Relaxed structures from a DFT study of the Ti vacancy at the prismatic ⟨a⟩ edge dislocation in Ti (P63/mmc)

They can include metastable forms and reference structures, such as a clean host or a free molecule. Learned potentials proposed many of the starting structures, and made any amorphous part.

The defect in the dipole's cell (Ti647), relaxed in PBEsol with the first 416 atoms held:
647
Lattice="39.0903 0 0 1.3669 30.2865 0 0 0 9.1859" pbc="T T T"
Ti 23.411 1.481 0.001
Ti 35.373 1.464 0.001
Ti 38.375 1.549 0.001
Ti 20.424 1.571 0.001
Ti 2.349 1.72 0.001
Ti 17.387 1.731 0.001
Ti 5.351 1.794 0.001
Ti 8.366 1.8 0.001
Ti 11.387 1.804 0.001
Ti 14.396 1.802 0.001
Ti 24.913 3.932 0.001
Ti 27.893 3.876 0.001
Ti 30.874 3.868 0.001
Ti 33.861 3.909 0.001
Ti 21.937 4.013 0.001
Ti 36.849 3.979 0.001
Ti 0.764 4.079 0.001
Ti 18.945 4.115 0.001
Ti 3.854 4.269 0.001
Ti 6.862 4.295 0.001
Ti 9.87 4.295 0.001
Ti 12.877 4.305 0.001
Ti 15.878 4.289 0.001
Ti 26.432 6.398 0.001
Ti 29.382 6.362 0.001
Ti 32.337 6.375 0.001
Ti 35.302 6.436 0.001
Ti 23.477 6.478 0.001
Ti 38.282 6.525 0.001
Ti 2.228 6.642 0.002
Ti 20.506 6.574 0.001
Ti 17.483 6.685 0.001
Ti 5.391 6.898 0.001
Ti 8.375 6.884 0.002
Ti 11.351 6.891 0.001
Ti 14.333 6.92 0.001
Ti 27.943 8.894 0.002
Ti 30.827 8.877 0.002
Ti 33.71 8.913 0.002
Ti 25.071 8.961 0.001
Ti 36.578 9 0.001
Ti 22.211 9.059 0.001
Ti 39.423 9.109 0.001
Ti 19.377 9.171 0.001
Ti 3.113 9.296 0.001
Ti 16.602 9.344 0.001
Ti 5.839 9.607 0.001
Ti 8.523 9.632 0
Ti 11.192 9.638 0.001
Ti 13.875 9.627 0
Ti 37.869 11.627 0.001
Ti 20.923 11.703 0.001
Ti 1.561 11.802 0.001
Ti 18.141 11.864 0.001
Ti 4.327 12.024 0.001
Ti 15.372 12.058 0
Ti 7.117 12.158 0
Ti 9.85 12.176 0
Ti 12.583 12.172 0
Ti 19.621 14.385 0.001
Ti 2.85 14.49 0
Ti 16.836 14.532 0
Ti 5.649 14.619 0
Ti 14.035 14.642 0
Ti 8.451 14.713 0
Ti 11.234 14.721 0
Ti 18.288 17.035 0.001
Ti 4.19 17.102 0
Ti 15.478 17.134 0
Ti 7.008 17.199 0
Ti 12.66 17.216 0
Ti 9.834 17.254 0
Ti 16.933 19.626 0.001
Ti 5.546 19.679 0
Ti 8.393 19.742 0
Ti 14.098 19.705 0
Ti 11.25 19.751 0
Ti 4.048 22.139 0
Ti 18.423 22.095 0.001
Ti 6.919 22.209 0
Ti 9.806 22.24 0
Ti 12.693 22.23 0
Ti 15.567 22.177 0
Ti 17.145 24.63 0.001
Ti 5.343 24.656 0.001
Ti 8.299 24.703 0.001
Ti 11.252 24.716 0.001
Ti 14.201 24.69 0
Ti 3.774 27.076 0.001
Ti 6.763 27.138 0.001
Ti 15.732 27.129 0.001
Ti 18.709 27.059 0.001
Ti 9.754 27.17 0.001
Ti 12.748 27.167 0.001
Ti 38.268 29.313 0.001
Ti 2.236 29.48 0.001
Ti 20.234 29.476 0.001
Ti 5.241 29.573 0.001
Ti 8.236 29.614 0.001
Ti 11.249 29.623 0.001
Ti 14.257 29.614 0.001
Ti 17.243 29.571 0.001
Ti 21.884 0.766 2.297
Ti 36.899 0.769 2.298
Ti 0.867 0.935 2.298
Ti 18.854 0.921 2.297
Ti 3.864 1.004 2.298
Ti 6.856 1.041 2.298
Ti 9.875 1.048 2.298
Ti 12.889 1.037 2.298
Ti 15.872 0.995 2.297
Ti 26.385 3.129 2.298
Ti 29.379 3.104 2.298
Ti 32.376 3.125 2.298
Ti 23.403 3.187 2.298
Ti 35.368 3.178 2.298
Ti 20.412 3.292 2.297
Ti 38.373 3.281 2.298
Ti 2.346 3.454 2.298
Ti 5.339 3.489 2.298
Ti 8.357 3.471 2.298
Ti 11.383 3.473 2.298
Ti 14.395 3.491 2.297
Ti 17.376 3.454 2.297
Ti 24.949 5.619 2.298
Ti 27.9 5.572 2.298
Ti 30.854 5.567 2.298
Ti 33.814 5.604 2.298
Ti 22 5.694 2.297
Ti 36.776 5.669 2.298
Ti 0.678 5.772 2.298
Ti 19.022 5.796 2.297
Ti 3.771 5.925 2.298
Ti 6.843 5.861 2.298
Ti 9.865 5.852 2.298
Ti 12.887 5.869 2.298
Ti 15.95 5.94 2.297
Ti 29.377 8.042 2.298
Ti 23.627 8.146 2.298
Ti 26.494 8.072 2.298
Ti 32.266 8.056 2.298
Ti 35.148 8.111 2.298
Ti 20.787 8.239 2.297
Ti 38.002 8.199 2.298
Ti 1.756 8.311 2.298
Ti 7.156 8.42 2.299
Ti 9.861 8.409 2.297
Ti 12.566 8.43 2.298
Ti 17.958 8.35 2.297
Ti 4.507 8.522 2.297
Ti 15.214 8.545 2.297
Ti 22.278 10.708 2.297
Ti 36.501 10.655 2.298
Ti 19.467 10.822 2.297
Ti 39.325 10.765 2.298
Ti 3.027 10.933 2.298
Ti 8.491 11.031 2.296
Ti 11.216 11.036 2.297
Ti 16.682 10.976 2.297
Ti 5.783 11.106 2.297
Ti 13.925 11.126 2.296
Ti 20.94 13.322 2.297
Ti 1.539 13.408 2.297
Ti 18.159 13.468 2.297
Ti 4.312 13.583 2.297
Ti 15.382 13.616 2.296
Ti 7.101 13.678 2.296
Ti 9.845 13.676 2.296
Ti 12.59 13.691 2.296
Ti 19.62 15.993 2.297
Ti 2.842 16.089 2.297
Ti 16.836 16.133 2.297
Ti 5.642 16.208 2.297
Ti 14.029 16.231 2.296
Ti 8.444 16.283 2.297
Ti 11.225 16.29 2.296
Ti 4.16 18.729 2.297
Ti 18.306 18.656 2.297
Ti 6.988 18.82 2.297
Ti 12.653 18.835 2.297
Ti 15.484 18.76 2.297
Ti 9.82 18.866 2.297
Ti 5.482 21.335 2.297
Ti 16.987 21.277 2.297
Ti 8.358 21.395 2.297
Ti 11.242 21.402 2.297
Ti 14.12 21.357 2.297
Ti 3.851 23.811 2.297
Ti 15.668 23.847 2.297
Ti 18.626 23.76 2.297
Ti 6.816 23.886 2.297
Ti 9.772 23.919 2.297
Ti 12.721 23.905 2.297
Ti 20.179 26.227 2.297
Ti 2.291 26.268 2.297
Ti 5.279 26.346 2.297
Ti 17.201 26.312 2.297
Ti 8.265 26.399 2.297
Ti 11.247 26.414 2.297
Ti 14.226 26.38 2.297
Ti 21.695 28.668 2.297
Ti 39.85 28.698 2.297
Ti 3.764 28.789 2.297
Ti 6.75 28.849 2.297
Ti 15.731 28.833 2.297
Ti 18.706 28.764 2.297
Ti 9.744 28.885 2.297
Ti 12.745 28.879 2.297
Ti 23.411 1.481 4.594
Ti 35.373 1.464 4.594
Ti 38.375 1.549 4.594
Ti 20.424 1.571 4.594
Ti 2.349 1.72 4.594
Ti 17.387 1.73 4.594
Ti 5.351 1.794 4.594
Ti 8.366 1.8 4.594
Ti 11.387 1.803 4.594
Ti 14.396 1.802 4.594
Ti 24.913 3.932 4.594
Ti 27.893 3.875 4.594
Ti 30.874 3.868 4.594
Ti 33.861 3.909 4.594
Ti 21.937 4.013 4.594
Ti 36.849 3.979 4.594
Ti 0.764 4.079 4.594
Ti 18.945 4.115 4.594
Ti 3.854 4.269 4.594
Ti 6.862 4.295 4.594
Ti 9.87 4.295 4.594
Ti 12.877 4.305 4.594
Ti 15.878 4.289 4.594
Ti 26.432 6.398 4.594
Ti 29.382 6.362 4.594
Ti 32.337 6.375 4.594
Ti 35.302 6.436 4.594
Ti 23.477 6.478 4.594
Ti 38.282 6.525 4.594
Ti 2.228 6.642 4.595
Ti 20.506 6.574 4.594
Ti 17.483 6.685 4.594
Ti 5.39 6.898 4.594
Ti 8.375 6.884 4.595
Ti 11.351 6.89 4.594
Ti 14.332 6.92 4.594
Ti 27.943 8.894 4.594
Ti 30.827 8.877 4.595
Ti 33.71 8.913 4.595
Ti 25.071 8.961 4.594
Ti 36.578 9 4.594
Ti 22.211 9.059 4.594
Ti 39.423 9.109 4.594
Ti 19.377 9.171 4.594
Ti 3.113 9.296 4.594
Ti 16.602 9.344 4.594
Ti 5.839 9.607 4.594
Ti 8.523 9.632 4.593
Ti 11.192 9.638 4.594
Ti 13.875 9.628 4.593
Ti 37.869 11.626 4.594
Ti 20.923 11.703 4.594
Ti 1.561 11.802 4.594
Ti 18.142 11.864 4.594
Ti 4.327 12.024 4.593
Ti 15.372 12.058 4.593
Ti 7.117 12.158 4.593
Ti 9.85 12.176 4.593
Ti 12.583 12.172 4.593
Ti 19.621 14.385 4.594
Ti 2.85 14.49 4.593
Ti 16.836 14.532 4.593
Ti 5.649 14.619 4.593
Ti 14.035 14.642 4.593
Ti 8.451 14.714 4.593
Ti 11.234 14.721 4.593
Ti 18.288 17.035 4.594
Ti 4.19 17.102 4.593
Ti 15.478 17.134 4.593
Ti 7.008 17.199 4.593
Ti 12.66 17.216 4.593
Ti 9.834 17.254 4.593
Ti 16.933 19.626 4.593
Ti 5.546 19.679 4.593
Ti 8.393 19.742 4.593
Ti 14.098 19.705 4.593
Ti 11.25 19.751 4.593
Ti 4.048 22.139 4.593
Ti 18.423 22.095 4.593
Ti 6.919 22.209 4.593
Ti 9.806 22.24 4.593
Ti 12.693 22.23 4.593
Ti 15.567 22.177 4.593
Ti 17.145 24.63 4.593
Ti 5.343 24.656 4.594
Ti 8.299 24.703 4.593
Ti 11.252 24.716 4.593
Ti 14.201 24.69 4.593
Ti 3.774 27.076 4.594
Ti 6.763 27.138 4.594
Ti 15.732 27.129 4.594
Ti 18.709 27.059 4.594
Ti 9.754 27.17 4.594
Ti 12.748 27.167 4.594
Ti 38.268 29.313 4.594
Ti 2.236 29.48 4.594
Ti 20.234 29.476 4.594
Ti 5.241 29.573 4.594
Ti 8.236 29.614 4.594
Ti 11.249 29.623 4.594
Ti 14.257 29.615 4.594
Ti 17.243 29.571 4.594
Ti 21.884 0.766 6.89
Ti 36.899 0.769 6.89
Ti 0.867 0.935 6.891
Ti 18.854 0.92 6.89
Ti 3.864 1.004 6.89
Ti 6.856 1.041 6.891
Ti 9.875 1.048 6.891
Ti 12.889 1.037 6.89
Ti 15.872 0.995 6.89
Ti 26.385 3.129 6.891
Ti 29.379 3.104 6.891
Ti 32.376 3.125 6.891
Ti 23.403 3.187 6.89
Ti 35.368 3.178 6.891
Ti 20.412 3.292 6.89
Ti 38.373 3.281 6.891
Ti 2.346 3.454 6.891
Ti 5.339 3.489 6.891
Ti 8.357 3.471 6.891
Ti 11.383 3.473 6.891
Ti 14.395 3.491 6.89
Ti 17.376 3.454 6.89
Ti 24.949 5.619 6.891
Ti 27.901 5.572 6.891
Ti 30.854 5.567 6.891
Ti 33.814 5.604 6.891
Ti 22 5.694 6.89
Ti 36.776 5.669 6.891
Ti 0.678 5.773 6.891
Ti 19.022 5.796 6.89
Ti 3.771 5.925 6.891
Ti 6.843 5.861 6.89
Ti 9.865 5.852 6.891
Ti 12.887 5.869 6.891
Ti 15.95 5.94 6.89
Ti 29.377 8.042 6.891
Ti 23.627 8.146 6.891
Ti 26.494 8.072 6.891
Ti 32.266 8.056 6.891
Ti 35.148 8.111 6.891
Ti 20.787 8.239 6.89
Ti 38.002 8.199 6.891
Ti 1.756 8.311 6.891
Ti 7.156 8.42 6.893
Ti 9.861 8.409 6.89
Ti 12.566 8.43 6.89
Ti 17.958 8.35 6.89
Ti 4.507 8.522 6.89
Ti 15.214 8.545 6.89
Ti 22.278 10.708 6.89
Ti 36.501 10.655 6.891
Ti 19.467 10.822 6.89
Ti 39.325 10.765 6.891
Ti 3.027 10.933 6.891
Ti 8.491 11.031 6.889
Ti 11.216 11.037 6.89
Ti 16.682 10.977 6.89
Ti 5.783 11.106 6.89
Ti 13.925 11.126 6.889
Ti 20.94 13.322 6.89
Ti 1.539 13.408 6.89
Ti 18.159 13.468 6.89
Ti 4.312 13.583 6.89
Ti 15.382 13.616 6.889
Ti 7.101 13.678 6.889
Ti 9.845 13.676 6.89
Ti 12.59 13.691 6.889
Ti 19.62 15.993 6.89
Ti 2.842 16.089 6.89
Ti 16.835 16.133 6.89
Ti 5.642 16.209 6.89
Ti 14.029 16.231 6.89
Ti 8.444 16.283 6.89
Ti 11.226 16.29 6.89
Ti 4.16 18.729 6.89
Ti 18.306 18.656 6.89
Ti 6.988 18.82 6.89
Ti 12.653 18.835 6.89
Ti 15.484 18.76 6.89
Ti 9.82 18.866 6.89
Ti 5.482 21.335 6.89
Ti 16.987 21.277 6.89
Ti 8.358 21.395 6.89
Ti 11.242 21.402 6.89
Ti 14.12 21.357 6.89
Ti 3.851 23.811 6.89
Ti 15.668 23.847 6.89
Ti 18.626 23.76 6.89
Ti 6.816 23.886 6.89
Ti 9.772 23.919 6.89
Ti 12.721 23.905 6.89
Ti 20.179 26.227 6.89
Ti 2.291 26.268 6.89
Ti 5.279 26.346 6.89
Ti 17.201 26.312 6.89
Ti 8.265 26.399 6.89
Ti 11.247 26.414 6.89
Ti 14.226 26.38 6.89
Ti 21.695 28.668 6.89
Ti 39.85 28.698 6.89
Ti 3.764 28.789 6.89
Ti 6.75 28.849 6.89
Ti 15.731 28.832 6.89
Ti 18.706 28.764 6.89
Ti 9.744 28.885 6.89
Ti 12.745 28.879 6.89
Ti 26.39 1.417 0.006
Ti 32.385 1.408 0.005
Ti 32.226 11.426 -0.001
Ti 26.553 11.482 0.004
Ti 35.056 11.51 0.004
Ti 23.731 11.584 -0.001
Ti 30.789 13.962 0.005
Ti 33.584 14.029 0
Ti 22.403 14.238 0.009
Ti 39.16 14.317 0.009
Ti 22.579 19.402 0.027
Ti 19.763 19.525 0.007
Ti 38.967 19.461 0.026
Ti 2.705 19.583 0.006
Ti 24.164 21.9 0.024
Ti 37.372 21.937 0.023
Ti 23.093 24.437 0.042
Ti 29.261 24.394 0.043
Ti 32.263 24.397 0.045
Ti 20.099 24.54 0.001
Ti 38.457 24.463 0.042
Ti 2.375 24.571 0
Ti 24.73 26.786 0.002
Ti 27.718 26.752 0.024
Ti 33.804 26.754 0.023
Ti 36.801 26.792 0.003
Ti 39.859 26.959 -0.001
Ti 29.239 29.214 0.004
Ti 32.274 29.213 0.005
Ti 23.264 29.32 0.006
Ti 26.662 16.65 0.057
Ti 34.895 16.676 0.058
Ti 28.109 19.186 0.058
Ti 33.43 19.2 0.057
Ti 30.769 19.384 0.228
Ti 26.912 21.693 0.282
Ti 34.616 21.712 0.276
Ti 24.874 0.677 2.297
Ti 27.884 0.656 2.298
Ti 30.884 0.657 2.298
Ti 33.897 0.68 2.298
Ti 27.947 10.544 2.298
Ti 30.804 10.53 2.298
Ti 25.104 10.613 2.297
Ti 33.661 10.567 2.298
Ti 29.37 13.021 2.297
Ti 32.213 13.032 2.298
Ti 26.551 13.108 2.297
Ti 35.032 13.139 2.298
Ti 23.749 13.206 2.297
Ti 37.834 13.253 2.297
Ti 30.782 15.517 2.297
Ti 28.008 15.569 2.296
Ti 33.557 15.589 2.298
Ti 25.181 15.705 2.297
Ti 36.386 15.745 2.297
Ti 22.405 15.867 2.297
Ti 39.154 15.941 2.297
Ti 29.398 18.006 2.298
Ti 32.151 18.017 2.295
Ti 23.952 18.334 2.297
Ti 26.686 18.349 2.296
Ti 34.863 18.381 2.297
Ti 37.596 18.393 2.297
Ti 21.118 18.505 2.297
Ti 1.339 18.587 2.297
Ti 25.459 20.747 2.297
Ti 29.035 20.73 2.296
Ti 32.503 20.744 2.298
Ti 36.078 20.792 2.297
Ti 22.701 21.085 2.297
Ti 38.839 21.147 2.297
Ti 2.583 21.243 2.297
Ti 19.879 21.178 2.297
Ti 30.763 23.234 2.297
Ti 24.752 23.524 2.297
Ti 27.749 23.496 2.296
Ti 33.785 23.51 2.297
Ti 21.585 23.641 2.297
Ti 36.791 23.565 2.297
Ti 39.973 23.694 2.297
Ti 26.218 25.961 2.297
Ti 29.314 25.993 2.297
Ti 32.209 26.001 2.297
Ti 35.307 25.98 2.297
Ti 23.165 26.146 2.297
Ti 38.38 26.183 2.297
Ti 24.747 28.517 2.297
Ti 27.722 28.477 2.297
Ti 30.754 28.463 2.297
Ti 33.791 28.483 2.297
Ti 36.777 28.533 2.297
Ti 26.913 21.693 4.311
Ti 34.616 21.711 4.319
Ti 30.769 19.384 4.365
Ti 26.662 16.649 4.537
Ti 34.894 16.677 4.537
Ti 28.109 19.187 4.535
Ti 33.43 19.199 4.537
Ti 32.264 24.398 4.548
Ti 26.39 1.417 4.589
Ti 29.386 1.378 4.604
Ti 32.385 1.408 4.59
Ti 29.385 11.416 4.596
Ti 32.226 11.425 4.596
Ti 26.553 11.482 4.591
Ti 35.056 11.51 4.591
Ti 23.731 11.584 4.595
Ti 27.995 14.01 4.595
Ti 30.79 13.962 4.589
Ti 33.583 14.029 4.596
Ti 25.202 14.118 4.597
Ti 22.403 14.238 4.585
Ti 36.373 14.155 4.597
Ti 39.16 14.317 4.585
Ti 29.425 16.55 4.605
Ti 32.132 16.561 4.606
Ti 23.874 16.756 4.601
Ti 37.678 16.814 4.602
Ti 21.088 16.907 4.609
Ti 1.376 16.987 4.608
Ti 22.579 19.402 4.567
Ti 19.763 19.525 4.587
Ti 38.966 19.461 4.567
Ti 2.705 19.583 4.588
Ti 24.164 21.9 4.57
Ti 37.373 21.937 4.571
Ti 1.153 22.039 4.617
Ti 21.305 21.994 4.619
Ti 26.181 24.288 4.637
Ti 35.351 24.303 4.638
Ti 23.093 24.437 4.552
Ti 29.262 24.393 4.55
Ti 20.099 24.54 4.594
Ti 38.457 24.464 4.552
Ti 2.376 24.571 4.594
Ti 24.73 26.786 4.593
Ti 27.718 26.752 4.57
Ti 30.76 26.793 4.64
Ti 33.804 26.755 4.572
Ti 36.801 26.792 4.592
Ti 21.697 26.943 4.595
Ti 39.859 26.959 4.595
Ti 26.249 29.248 4.604
Ti 29.239 29.214 4.591
Ti 32.274 29.213 4.59
Ti 35.271 29.245 4.604
Ti 23.263 29.32 4.588
Ti 25.353 19.278 4.696
Ti 36.186 19.316 4.693
Ti 29.421 21.886 4.833
Ti 32.105 21.891 4.835
Ti 27.854 0.649 6.891
Ti 30.911 0.649 6.891
Ti 24.878 0.686 6.891
Ti 33.895 0.688 6.891
Ti 27.946 10.545 6.891
Ti 30.804 10.529 6.891
Ti 25.106 10.613 6.89
Ti 33.663 10.568 6.891
Ti 29.374 13.027 6.89
Ti 32.21 13.037 6.891
Ti 26.548 13.091 6.89
Ti 35.035 13.121 6.891
Ti 23.737 13.213 6.89
Ti 37.845 13.258 6.89
Ti 30.783 15.528 6.89
Ti 27.97 15.587 6.89
Ti 33.595 15.608 6.89
Ti 25.217 15.715 6.89
Ti 22.414 15.829 6.89
Ti 36.349 15.754 6.89
Ti 39.144 15.901 6.89
Ti 26.72 18.102 6.89
Ti 29.45 18.074 6.885
Ti 32.1 18.081 6.894
Ti 34.833 18.13 6.889
Ti 23.865 18.361 6.89
Ti 37.681 18.422 6.89
Ti 1.331 18.64 6.89
Ti 21.125 18.56 6.89
Ti 28.07 20.503 6.89
Ti 33.468 20.522 6.89
Ti 30.767 20.555 6.89
Ti 22.791 21.03 6.89
Ti 25.594 21.082 6.889
Ti 35.947 21.119 6.89
Ti 38.754 21.095 6.89
Ti 2.599 21.237 6.89
Ti 19.863 21.17 6.89
Ti 27.78 23.325 6.889
Ti 33.751 23.342 6.89
Ti 30.764 23.48 6.889
Ti 24.527 23.59 6.89
Ti 37.017 23.629 6.89
Ti 21.612 23.684 6.89
Ti 39.944 23.736 6.89
Ti 26.223 25.998 6.89
Ti 29.192 25.967 6.89
Ti 32.329 25.971 6.89
Ti 35.305 26.017 6.89
Ti 23.169 26.116 6.89
Ti 38.375 26.155 6.89
Ti 27.741 28.445 6.89
Ti 24.716 28.519 6.89
Ti 30.755 28.506 6.89
Ti 33.77 28.454 6.89
Ti 36.802 28.531 6.89
Ti 29.421 21.888 8.948
Ti 32.105 21.89 8.945
Ti 25.353 19.278 9.084
Ti 36.186 19.317 9.086
Ti 26.182 24.288 9.142
Ti 35.353 24.303 9.142
Ti 30.76 26.793 9.14
Ti 29.386 1.378 9.178
Ti 29.385 11.416 9.185
Ti 27.996 14.011 9.185
Ti 25.202 14.118 9.183
Ti 36.373 14.155 9.184
Ti 29.425 16.553 9.173
Ti 32.132 16.558 9.176
Ti 23.874 16.755 9.178
Ti 37.678 16.814 9.178
Ti 21.088 16.907 9.171
Ti 1.376 16.987 9.171
Ti 1.153 22.039 9.162
Ti 21.305 21.994 9.161
Ti 21.697 26.943 9.185
Ti 26.249 29.248 9.176
Ti 35.271 29.245 9.177
